Relaxed crystal structures

MgSO4 (Cmcm), relaxed in r2SCAN0:
{"group": "Cmcm", "cell": {"a": 5.154, "b": 7.856, "c": 6.427}, "sites": [["Mg", "4a", 0, 0, 0], ["S", "4c", 0, 0.3506, 0.25], ["O", "8f", 0, 0.2487, 0.0632], ["O", "8g", 0.2338, 0.461, 0.25]]}

Mg8WO4(SO4)7 (Cmm2), relaxed in r2SCAN0:
{"group": "Cmm2", "cell": {"a": 10.498, "b": 12.841, "c": 7.941}, "sites": [["W", "2a", 0, 0, 0.3549], ["S", "2b", 0, 0.5, 0.3486], ["S", "4e", 0, 0.2485, 0.6475], ["S", "4d", 0.2528, 0, 0.8528], ["S", "4c", 0.25, 0.25, 0.1494], ["Mg", "4e", 0, 0.1275, 0.9866], ["Mg", "4e", 0, 0.3745, 0.0017], ["Mg", "8f", 0.2603, 0.1247, 0.5036], ["O", "4e", 0, 0.1092, 0.2291], ["O", "4e", 0, 0.4064, 0.2479], ["O", "4e", 0, 0.1525, 0.7429], ["O", "4e", 0, 0.3395, 0.7541], ["O", "8f", 0.255, 0.0941, 0.7529], ["O", "8f", 0.2499, 0.157, 0.2526], ["O", "4d", 0.1413, 0, 0.4791], ["O", "4d", 0.3868, 0, 0.4596], ["O", "8f", 0.1152, 0.2497, 0.5389], ["O", "4d", 0.1352, 0, 0.9577], ["O", "4d", 0.3668, 0, 0.9645], ["O", "8f", 0.1356, 0.2515, 0.0388]]}

Mg8(TeO4)(SO4)7 (Cmm2), relaxed in r2SCAN0:
{"group": "Cmm2", "cell": {"a": 10.478, "b": 12.871, "c": 7.929}, "sites": [["Te", "2a", 0, 0, 0.3483], ["S", "2b", 0, 0.5, 0.3491], ["S", "4e", 0, 0.2486, 0.6475], ["S", "4d", 0.2525, 0, 0.8524], ["S", "4c", 0.25, 0.25, 0.1486], ["Mg", "4e", 0, 0.1276, 0.9867], ["Mg", "4e", 0, 0.3744, 0.0018], ["Mg", "8f", 0.2593, 0.1254, 0.503], ["O", "4e", 0, 0.116, 0.23], ["O", "4e", 0, 0.4067, 0.2483], ["O", "4e", 0, 0.1529, 0.7429], ["O", "4e", 0, 0.3396, 0.7539], ["O", "8f", 0.2544, 0.0938, 0.7522], ["O", "8f", 0.2508, 0.1572, 0.252], ["O", "4d", 0.1392, 0, 0.4806], ["O", "4d", 0.3863, 0, 0.46], ["O", "8f", 0.1155, 0.2499, 0.5389], ["O", "4d", 0.135, 0, 0.9582], ["O", "4d", 0.3668, 0, 0.9639], ["O", "8f", 0.1356, 0.2514, 0.0377]]}

Mg8(TeO4)(SO4)7 (Cmm2), relaxed in PBEsol:
{"group": "Cmm2", "cell": {"a": 10.528, "b": 13.038, "c": 8.004}, "sites": [["Te", "2a", 0, 0, 0.3468], ["S", "2b", 0, 0.5, 0.3487], ["S", "4e", 0, 0.2485, 0.6479], ["S", "4d", 0.2526, 0, 0.8519], ["S", "4c", 0.25, 0.25, 0.1491], ["Mg", "4e", 0, 0.1273, 0.9865], ["Mg", "4e", 0, 0.3744, 0.0019], ["Mg", "8f", 0.2591, 0.1256, 0.5028], ["O", "4e", 0, 0.1177, 0.2308], ["O", "4e", 0, 0.4061, 0.2483], ["O", "4e", 0, 0.1523, 0.7427], ["O", "4e", 0, 0.34, 0.754], ["O", "8f", 0.2544, 0.0943, 0.7522], ["O", "8f", 0.2511, 0.1567, 0.252], ["O", "4d", 0.1399, 0, 0.4823], ["O", "4d", 0.3852, 0, 0.4607], ["O", "8f", 0.1165, 0.2498, 0.5382], ["O", "4d", 0.1338, 0, 0.9588], ["O", "4d", 0.3679, 0, 0.9645], ["O", "8f", 0.1345, 0.2512, 0.0371]]}

Mg8(IO3)(SO4)7F (Cm), relaxed in r2SCAN0:
{"group": "Cm", "cell": {"a": 10.412, "b": 13.048, "c": 8.053, "beta": 88.58}, "sites": [["I", "2a", 0.1142, 0, 0.2532], ["F", "2a", 0.8609, 0, 0.4804], ["S", "2a", 0.5022, 0, 0.3451], ["S", "4b", 0.0055, 0.2509, 0.6526], ["S", "2a", 0.2492, 0, 0.848], ["S", "2a", 0.743, 0, 0.8439], ["S", "4b", 0.249, 0.2547, 0.1549], ["Mg", "4b", 0.9783, 0.1276, 0.9857], ["Mg", "4b", 0.0001, 0.3745, 0.0025], ["Mg", "4b", 0.2614, 0.1296, 0.515], ["Mg", "4b", 0.7602, 0.1193, 0.4966], ["O", "4b", 1.0043, 0.1017, 0.2224], ["O", "4b", -0.0001, 0.4083, 0.2437], ["O", "4b", 0.0032, 0.1573, 0.749], ["O", "4b", 0.0006, 0.3404, 0.7587], ["O", "4b", 0.2572, 0.0927, 0.7515], ["O", "4b", 0.7452, 0.0929, 0.747], ["O", "4b", 0.2507, 0.1659, 0.2654], ["O", "4b", 0.7532, 0.1523, 0.2506], ["O", "2a", 0.1373, 0, 0.4753], ["O", "2a", 0.3856, 0, 0.4557], ["O", "2a", 0.6154, 0, 0.4505], ["O", "4b", 0.1244, 0.253, 0.5479], ["O", "4b", 0.8923, 0.2515, 0.5437], ["O", "2a", 0.122, 0, 0.9387], ["O", "2a", 0.857, 0, 0.9526], ["O", "2a", 0.354, 0, 0.9698], ["O", "2a", 0.6252, 0, 0.9531], ["O", "4b", 0.1359, 0.2538, 0.0487], ["O", "4b", 0.865, 0.2524, 0.043]]}

Mg8UO4(SO4)7 (Cmm2), relaxed in r2SCAN0:
{"group": "Cmm2", "cell": {"a": 10.478, "b": 13.073, "c": 7.812}, "sites": [["U", "2a", 0, 0, 0.2853], ["S", "2b", 0, 0.5, 0.3565], ["S", "4e", 0, 0.2564, 0.642], ["S", "4d", 0.2468, 0, 0.8642], ["S", "4c", 0.25, 0.25, 0.1437], ["Mg", "4e", 0, 0.1442, 0.9799], ["Mg", "4e", 0, 0.3783, 0.0042], ["Mg", "8f", 0.2508, 0.1211, 0.5037], ["O", "4e", 0, 0.1363, 0.2454], ["O", "4e", 0, 0.4082, 0.2526], ["O", "4e", 0, 0.1607, 0.7362], ["O", "4e", 0, 0.3447, 0.754], ["O", "8f", 0.2448, 0.0925, 0.764], ["O", "8f", 0.248, 0.158, 0.2461], ["O", "4d", 0.1419, 0, 0.4605], ["O", "4d", 0.3864, 0, 0.4677], ["O", "8f", 0.1166, 0.2583, 0.5354], ["O", "4d", 0.1294, 0, 0.9784], ["O", "4d", 0.3632, 0, 0.9728], ["O", "8f", 0.1358, 0.2546, 0.0303]]}

Mg8(TeO4)(SO4)7 (Cm), relaxed in r2SCAN0:
{"group": "Cm", "cell": {"a": 9.494, "b": 12.876, "c": 8.802, "beta": 96.65}, "sites": [["Te", "2a", 0.2605, 0, 0.1729], ["S", "2a", 0.5164, 0, 0.6733], ["S", "2a", 0.7654, 0, 0.1757], ["S", "2a", 0.0079, 0, 0.6782], ["S", "4b", 0.4866, 0.2489, 0.3253], ["S", "4b", 0.7341, 0.2508, 0.822], ["Mg", "4b", 0.9866, 0.1276, 0.9963], ["Mg", "4b", 0.2484, 0.1254, 0.5109], ["Mg", "4b", 0.5091, 0.1257, 0.9919], ["Mg", "4b", 0.75, 0.1253, 0.4964], ["O", "2a", 0.2885, 0, 0.3786], ["O", "2a", 0.5478, 0, 0.8426], ["O", "2a", 0.7889, 0, 0.3454], ["O", "2a", 0.0268, 0, 0.8483], ["O", "2a", 0.429, 0, 0.0982], ["O", "2a", 0.6529, 0, 0.606], ["O", "2a", 0.9057, 0, 0.1153], ["O", "2a", 0.1502, 0, 0.6242], ["O", "4b", 0.1718, 0.116, 0.1134], ["O", "4b", 0.4389, 0.0936, 0.6278], ["O", "4b", 0.6915, 0.0939, 0.1244], ["O", "4b", 0.9332, 0.0932, 0.6245], ["O", "4b", 0.3478, 0.2488, 0.3886], ["O", "4b", 0.593, 0.2513, 0.8789], ["O", "4b", 0.459, 0.2475, 0.1556], ["O", "4b", 0.712, 0.2512, 0.6521], ["O", "4b", 0.5634, 0.1555, 0.375], ["O", "4b", 0.8059, 0.1557, 0.872], ["O", "4b", 0.0638, 0.1583, 0.3771], ["O", "4b", 0.3147, 0.1583, 0.8746]]}

LiMg7(IO4)(SO4)7 (P1), relaxed in r2SCAN0:
{"group": "P1", "cell": {"a": 7.967, "b": 8.033, "c": 8.794, "alpha": 94.38, "beta": 93.75, "gamma": 107.06}, "sites": [["I", "1a", 0.2623, 0.2664, 0.178], ["Li", "1a", 0.1151, 0.3612, 0.5302], ["S", "1a", 0.5133, 0.5177, 0.6729], ["S", "1a", 0.7636, 0.7655, 0.1768], ["S", "1a", 0.0108, 0.0047, 0.6791], ["S", "1a", 0.2358, 0.7467, 0.3211], ["S", "1a", 0.7396, 0.2359, 0.3246], ["S", "1a", 0.4823, 0.9874, 0.8217], ["S", "1a", 0.9851, 0.481, 0.8217], ["Mg", "1a", 0.8553, 0.1104, 0.9947], ["Mg", "1a", 0.1075, 0.8568, 0.9923], ["Mg", "1a", 0.3765, 0.1246, 0.5168], ["Mg", "1a", 0.3832, 0.6445, 0.9855], ["Mg", "1a", 0.6425, 0.3867, 0.9861], ["Mg", "1a", 0.6255, 0.8742, 0.4963], ["Mg", "1a", 0.8795, 0.6179, 0.4989], ["O", "1a", 0.2993, 0.2962, 0.3769], ["O", "1a", 0.545, 0.5471, 0.8446], ["O", "1a", 0.787, 0.7891, 0.3457], ["O", "1a", 0.0253, 0.0245, 0.8512], ["O", "1a", 0.4255, 0.4294, 0.1028], ["O", "1a", 0.6534, 0.653, 0.608], ["O", "1a", 0.9046, 0.9053, 0.1159], ["O", "1a", 0.157, 0.1423, 0.6291], ["O", "1a", 0.0615, 0.2914, 0.1158], ["O", "1a", 0.2856, 0.0673, 0.11], ["O", "1a", 0.3435, 0.5334, 0.6271], ["O", "1a", 0.5329, 0.3472, 0.6284], ["O", "1a", 0.5953, 0.7849, 0.1242], ["O", "1a", 0.782, 0.5976, 0.1242], ["O", "1a", 0.8434, 0.0251, 0.6247], ["O", "1a", 0.0262, 0.8347, 0.6281], ["O", "1a", 0.0907, 0.6134, 0.3751], ["O", "1a", 0.5981, 0.0988, 0.3871], ["O", "1a", 0.3371, 0.851, 0.8785], ["O", "1a", 0.8486, 0.3373, 0.8826], ["O", "1a", 0.2182, 0.7223, 0.1492], ["O", "1a", 0.7079, 0.2104, 0.1529], ["O", "1a", 0.4617, 0.9653, 0.6524], ["O", "1a", 0.9599, 0.458, 0.6545], ["O", "1a", 0.4037, 0.7249, 0.3736], ["O", "1a", 0.7203, 0.4054, 0.3736], ["O", "1a", 0.6466, 0.9582, 0.8723], ["O", "1a", 0.9566, 0.6447, 0.8757], ["O", "1a", 0.9091, 0.2194, 0.3728], ["O", "1a", 0.2273, 0.9206, 0.3717], ["O", "1a", 0.1584, 0.475, 0.8769], ["O", "1a", 0.4757, 0.1595, 0.8762]]}

Mg8TaO3(SO4)7F (Cm), relaxed in r2SCAN0:
{"group": "Cm", "cell": {"a": 10.58, "b": 12.857, "c": 7.932, "beta": 90.55}, "sites": [["Ta", "2a", 0.0022, 0, 0.3569], ["F", "2a", 0.8464, 0, 0.4883], ["S", "2a", 0.5007, 0, 0.3478], ["S", "4b", -0.0044, 0.2453, 0.648], ["S", "2a", 0.2533, 0, 0.8526], ["S", "2a", 0.7445, 0, 0.8509], ["S", "4b", 0.2512, 0.2523, 0.1497], ["Mg", "4b", 1.0014, 0.1266, 0.9889], ["Mg", "4b", -0.0016, 0.3736, 0.0019], ["Mg", "4b", 0.2602, 0.1225, 0.5022], ["Mg", "4b", 0.728, 0.1304, 0.5049], ["O", "4b", 1.0034, 0.1104, 0.2268], ["O", "4b", 0.0006, 0.4064, 0.2477], ["O", "4b", -0.0029, 0.1487, 0.7419], ["O", "4b", -0.0022, 0.3358, 0.7555], ["O", "4b", 0.2562, 0.0943, 0.7532], ["O", "4b", 0.7418, 0.0937, 0.7494], ["O", "4b", 0.2527, 0.1597, 0.2533], ["O", "4b", 0.751, 0.1547, 0.2546], ["O", "2a", 0.1485, 0, 0.4791], ["O", "2a", 0.3907, 0, 0.4603], ["O", "2a", 0.6149, 0, 0.4582], ["O", "4b", 0.1081, 0.2472, 0.5376], ["O", "4b", 0.8794, 0.2472, 0.5413], ["O", "2a", 0.1367, 0, 0.9555], ["O", "2a", 0.8615, 0, 0.9552], ["O", "2a", 0.3671, 0, 0.9654], ["O", "2a", 0.6315, 0, 0.961], ["O", "4b", 0.137, 0.2541, 0.039], ["O", "4b", 0.8637, 0.2492, 0.039]]}

Mg7CdWO4(SO4)7 (Cm), relaxed in r2SCAN0:
{"group": "Cm", "cell": {"a": 12.993, "b": 10.545, "c": 7.995, "beta": 90.04}, "sites": [["W", "2a", -0.0006, 0, 0.3535], ["Cd", "2a", 0.3749, 0, 0.0012], ["S", "2a", 0.4984, 0, 0.3577], ["S", "2a", 0.2497, 0, 0.6387], ["S", "2a", 0.7514, 0, 0.6487], ["S", "4b", 0.0041, 0.2491, 0.85], ["S", "4b", 0.2462, 0.2537, 0.1516], ["Mg", "2a", 0.6271, 0, 0.0026], ["Mg", "2a", 0.1256, 0, 0.9867], ["Mg", "2a", 0.8724, 0, 0.9858], ["Mg", "4b", 0.1247, 0.2595, 0.5033], ["Mg", "4b", 0.8753, 0.2615, 0.5038], ["O", "2a", 0.1078, 0, 0.2294], ["O", "2a", 0.8925, 0, 0.2261], ["O", "2a", 0.4, 0, 0.2731], ["O", "2a", 0.5847, 0, 0.2446], ["O", "2a", 0.1609, 0, 0.7473], ["O", "2a", 0.8462, 0, 0.7444], ["O", "2a", 0.3463, 0, 0.7283], ["O", "2a", 0.6614, 0, 0.7547], ["O", "4b", 0.0958, 0.2484, 0.7482], ["O", "4b", 0.9098, 0.2567, 0.7538], ["O", "4b", 0.1554, 0.2559, 0.2563], ["O", "4b", 0.8394, 0.2513, 0.2515], ["O", "4b", -0.0017, 0.1413, 0.4762], ["O", "4b", 0.003, 0.3866, 0.4665], ["O", "4b", 0.246, 0.1155, 0.5322], ["O", "4b", 0.7505, 0.1149, 0.5412], ["O", "4b", 0.0011, 0.1313, 0.9525], ["O", "4b", 0.0101, 0.3602, 0.964], ["O", "4b", 0.2418, 0.142, 0.0387], ["O", "4b", 0.7475, 0.1315, 0.0436]]}

Mg7Cd(TeO4)(SO4)7 (P1), relaxed in r2SCAN0:
{"group": "P1", "cell": {"a": 9.562, "b": 6.526, "c": 8.844, "alpha": 89.85, "beta": 96.58, "gamma": 89.88}, "sites": [["Te", "1a", 0.2587, 0.0021, 0.1758], ["Cd", "1a", 0.7487, 0.2497, 0.4945], ["S", "1a", 0.5119, -0.0069, 0.6758], ["S", "1a", 0.7634, -0.0082, 0.1693], ["S", "1a", 0.014, 0.0005, 0.6828], ["S", "1a", 0.4796, 0.4998, 0.32], ["S", "1a", 0.9894, 0.5087, 0.3262], ["S", "1a", 0.7325, 0.5062, 0.8238], ["S", "1a", 0.2375, 0.4978, 0.8269], ["Mg", "1a", 0.9868, 0.2523, 0.993], ["Mg", "1a", 0.9931, 0.7416, 0.9964], ["Mg", "1a", 0.2474, 0.2507, 0.5136], ["Mg", "1a", 0.2481, 0.7475, 0.5123], ["Mg", "1a", 0.5072, 0.251, 0.9952], ["Mg", "1a", 0.5012, 0.7503, 0.9939], ["Mg", "1a", 0.7487, 0.7505, 0.4974], ["O", "1a", 0.2854, 0.0023, 0.3807], ["O", "1a", 0.5408, -0.003, 0.8442], ["O", "1a", 0.7897, 0.9804, 0.3378], ["O", "1a", 0.0321, -0.0076, 0.8521], ["O", "1a", 0.4262, 0.003, 0.101], ["O", "1a", 0.6488, 0.9823, 0.612], ["O", "1a", 0.9017, -0.0054, 0.1073], ["O", "1a", 0.1546, -0.0081, 0.6279], ["O", "1a", 0.1676, 0.2292, 0.1162], ["O", "1a", 0.1743, 0.7714, 0.1154], ["O", "1a", 0.4397, 0.1809, 0.6265], ["O", "1a", 0.433, 0.8107, 0.6306], ["O", "1a", 0.691, 0.1817, 0.1248], ["O", "1a", 0.6862, 0.8118, 0.1155], ["O", "1a", 0.9499, 0.1951, 0.6368], ["O", "1a", 0.9312, 0.8272, 0.624], ["O", "1a", 0.3428, 0.5094, 0.3838], ["O", "1a", 0.8508, 0.5197, 0.3875], ["O", "1a", 0.5955, 0.5034, 0.8883], ["O", "1a", 0.0958, 0.4973, 0.8793], ["O", "1a", 0.4574, 0.5096, 0.1509], ["O", "1a", 0.9597, 0.5041, 0.1579], ["O", "1a", 0.705, 0.5176, 0.6564], ["O", "1a", 0.2176, 0.4968, 0.6566], ["O", "1a", 0.5437, 0.3031, 0.3617], ["O", "1a", 0.5657, 0.6717, 0.3762], ["O", "1a", 0.8064, 0.3178, 0.8687], ["O", "1a", 0.8114, 0.6848, 0.8776], ["O", "1a", 0.0618, 0.3229, 0.3813], ["O", "1a", 0.0684, 0.6896, 0.3767], ["O", "1a", 0.3153, 0.3151, 0.8782], ["O", "1a", 0.3125, 0.6822, 0.8764]]}

CaMg7WO4(SO4)7 (P1), relaxed in r2SCAN0:
{"group": "P1", "cell": {"a": 8.138, "b": 8.102, "c": 8.849, "alpha": 93.69, "beta": 93.98, "gamma": 107.64}, "sites": [["W", "1a", 0.2669, 0.2636, 0.17], ["Ca", "1a", 0.118, 0.3689, 0.5197], ["S", "1a", 0.5273, 0.5255, 0.6759], ["S", "1a", 0.7595, 0.7633, 0.1756], ["S", "1a", 0.0115, -0.0032, 0.681], ["S", "1a", 0.2372, 0.7432, 0.3238], ["S", "1a", 0.7271, 0.2298, 0.3194], ["S", "1a", 0.4877, 0.9873, 0.8211], ["S", "1a", 0.9758, 0.4864, 0.8288], ["Mg", "1a", 0.8567, 0.1126, 0.9997], ["Mg", "1a", 0.1125, 0.859, 1.0002], ["Mg", "1a", 0.3801, 0.1245, 0.5118], ["Mg", "1a", 0.3855, 0.6357, 0.9841], ["Mg", "1a", 0.6324, 0.3847, 0.9918], ["Mg", "1a", 0.6261, 0.8769, 0.4964], ["Mg", "1a", 0.8695, 0.6253, 0.4915], ["O", "1a", 0.3003, 0.2814, 0.3722], ["O", "1a", 0.565, 0.554, 0.8437], ["O", "1a", 0.7816, 0.7876, 0.3448], ["O", "1a", 0.0205, 0.015, 0.8497], ["O", "1a", 0.4228, 0.4279, 0.0847], ["O", "1a", 0.6615, 0.6568, 0.6039], ["O", "1a", 0.8993, 0.901, 0.1153], ["O", "1a", 0.1627, 0.1312, 0.6339], ["O", "1a", 0.0628, 0.2746, 0.1145], ["O", "1a", 0.2794, 0.0637, 0.1045], ["O", "1a", 0.3631, 0.5537, 0.6394], ["O", "1a", 0.5302, 0.3529, 0.6268], ["O", "1a", 0.5947, 0.7832, 0.1233], ["O", "1a", 0.7765, 0.5958, 0.1287], ["O", "1a", 0.8535, 0.0268, 0.6198], ["O", "1a", 0.0208, 0.8278, 0.6282], ["O", "1a", 0.0939, 0.6091, 0.3832], ["O", "1a", 0.5887, 0.0967, 0.3862], ["O", "1a", 0.3474, 0.8474, 0.8775], ["O", "1a", 0.8438, 0.3443, 0.8914], ["O", "1a", 0.2155, 0.7149, 0.1547], ["O", "1a", 0.6923, 0.2097, 0.151], ["O", "1a", 0.4684, 0.9669, 0.6518], ["O", "1a", 0.9372, 0.4673, 0.6619], ["O", "1a", 0.4018, 0.7224, 0.3774], ["O", "1a", 0.7256, 0.4011, 0.3757], ["O", "1a", 0.6524, 0.965, 0.8711], ["O", "1a", 0.9605, 0.6509, 0.8872], ["O", "1a", 0.8896, 0.1998, 0.3599], ["O", "1a", 0.2268, 0.9133, 0.3738], ["O", "1a", 0.148, 0.4741, 0.8671], ["O", "1a", 0.4776, 0.1563, 0.8727]]}

Mg8WO4(SO4)7 (Cm), relaxed in r2SCAN0:
{"group": "Cm", "cell": {"a": 9.512, "b": 12.842, "c": 8.818, "beta": 96.64}, "sites": [["W", "2a", 0.2657, 0, 0.1763], ["S", "2a", 0.5171, 0, 0.6727], ["S", "2a", 0.7654, 0, 0.1759], ["S", "2a", 0.0066, 0, 0.6785], ["S", "4b", 0.487, 0.2488, 0.3253], ["S", "4b", 0.7344, 0.2511, 0.8227], ["Mg", "4b", 0.9861, 0.1275, 0.9965], ["Mg", "4b", 0.2481, 0.1243, 0.5127], ["Mg", "4b", 0.5103, 0.1247, 0.9909], ["Mg", "4b", 0.75, 0.1255, 0.4958], ["O", "2a", 0.2858, 0, 0.3803], ["O", "2a", 0.5499, 0, 0.8414], ["O", "2a", 0.7891, 0, 0.3453], ["O", "2a", 0.0242, 0, 0.8481], ["O", "2a", 0.4289, 0, 0.0948], ["O", "2a", 0.6528, 0, 0.6044], ["O", "2a", 0.9052, 0, 0.1153], ["O", "2a", 0.1492, 0, 0.6263], ["O", "4b", 0.171, 0.1089, 0.113], ["O", "4b", 0.4395, 0.094, 0.6283], ["O", "4b", 0.6917, 0.0942, 0.1249], ["O", "4b", 0.9325, 0.0935, 0.6241], ["O", "4b", 0.3484, 0.249, 0.3883], ["O", "4b", 0.5935, 0.2517, 0.8798], ["O", "4b", 0.4595, 0.2477, 0.1558], ["O", "4b", 0.7123, 0.2518, 0.6531], ["O", "4b", 0.5631, 0.1549, 0.3748], ["O", "4b", 0.8057, 0.1555, 0.8721], ["O", "4b", 0.0651, 0.1585, 0.3766], ["O", "4b", 0.3149, 0.1581, 0.8762]]}

Mg8WO4(SO4)7 (Cm), relaxed in r2SCAN0:
{"group": "Cm", "cell": {"a": 12.605, "b": 10.752, "c": 7.987, "beta": 90.1}, "sites": [["Mg", "2a", 0.988, 0, 0.36], ["W", "2a", 0.0769, 0, 0.0131], ["S", "2a", 0.4656, 0, 0.3167], ["S", "2a", 0.2171, 0, 0.6391], ["S", "2a", 0.7245, 0, 0.6128], ["S", "4b", -0.0203, 0.2641, 0.8155], ["S", "4b", 0.2163, 0.2538, 0.1151], ["Mg", "2a", 0.3503, 0, -0.0289], ["Mg", "2a", 0.5961, 0, -0.0286], ["Mg", "2a", 0.8356, 0, 0.95], ["Mg", "4b", 0.0874, 0.2582, 0.4661], ["Mg", "4b", 0.8505, 0.2486, 0.4728], ["O", "2a", 0.1307, 0, 0.2073], ["O", "2a", 0.9503, 0, 0.1153], ["O", "2a", 0.3711, 0, 0.2116], ["O", "2a", 0.5612, 0, 0.2154], ["O", "2a", 0.1252, 0, 0.7582], ["O", "2a", 0.823, 0, 0.7083], ["O", "2a", 0.3142, 0, 0.7356], ["O", "2a", 0.6351, 0, 0.7259], ["O", "4b", 0.0733, 0.2716, 0.7162], ["O", "4b", 0.8796, 0.258, 0.7305], ["O", "4b", 0.1215, 0.2557, 0.2147], ["O", "4b", 0.8116, 0.2548, 0.2129], ["O", "4b", -0.0287, 0.1512, 0.4501], ["O", "4b", -0.0354, 0.3904, 0.4256], ["O", "4b", 0.2127, 0.1122, 0.5345], ["O", "4b", 0.721, 0.1125, 0.5051], ["O", "4b", -0.0127, 0.1473, 0.9205], ["O", "4b", -0.0237, 0.3707, 0.9339], ["O", "4b", 0.2079, 0.1434, -0.0038], ["O", "4b", 0.7215, 0.1316, 0.0097]]}
